Relaxed surfaces of Co3Fe2VPd6 (P4/mmm)

Miller indices refer to the conventional cell with roughly a = 4.0 Å, c = 20.3 Å. A slab's termination, or an adsorbate's site, needn't be the most stable one. Unless it was free, the lattice is the bulk crystal's, which may come from another functional.

A (001) slab (6 Co, 4 Fe, 12 Pd and 2 V atoms, net moment 21.5 μB), relaxed in r2SCAN with the first 12 atoms held:
24
Lattice="3.947 0 0 0 3.947 0 0 0 33.1206" pbc="T T F"
Fe 0 0 12.188
Fe 1.974 1.974 12.166
Co 1.974 0 13.627
Co 0 1.974 13.627
Fe 0 0 15.065
Fe 1.974 1.974 15.087
Co 1.974 0 16.469
Co 0 1.974 16.469
Pd 1.974 1.974 18.131
V 0 0 18.153
Pd 1.974 0 19.974
Pd 0 1.974 19.974
Pd 1.974 0 7.293
Pd 0 1.974 7.293
V 0 0 9.074
Pd 1.974 1.974 9.122
Co 1.974 0 10.78
Co 0 1.974 10.78
Pd 1.974 1.974 21.939
Pd 0 0 21.966
Pd 1.974 0 23.885
Pd 0 1.974 23.885
Pd 0 0 25.774
Pd 1.974 1.974 25.784

A (001) slab (6 Co, 4 Fe, 12 Pd and 2 V atoms, net moment 20.8 μB), relaxed in r2SCAN with the first 12 atoms held:
24
Lattice="3.947 0 0 0 3.947 0 0 0 33.1605" pbc="T T F"
V 0 0 13.012
Pd 1.974 1.974 13.033
Co 1.974 0 14.695
Co 0 1.974 14.695
Fe 0 0 16.099
Fe 1.974 1.974 16.077
Co 1.974 0 17.538
Co 0 1.974 17.538
Fe 0 0 18.976
Fe 1.974 1.974 18.998
Co 1.974 0 20.38
Co 0 1.974 20.38
Pd 1.974 0 7.307
Pd 0 1.974 7.307
Pd 0 0 9.2
Pd 1.974 1.974 9.232
Pd 1.974 0 11.183
Pd 0 1.974 11.183
Pd 1.974 1.974 22.038
V 0 0 22.066
Pd 1.974 0 23.873
Pd 0 1.974 23.873
Pd 0 0 25.824
Pd 1.974 1.974 25.808
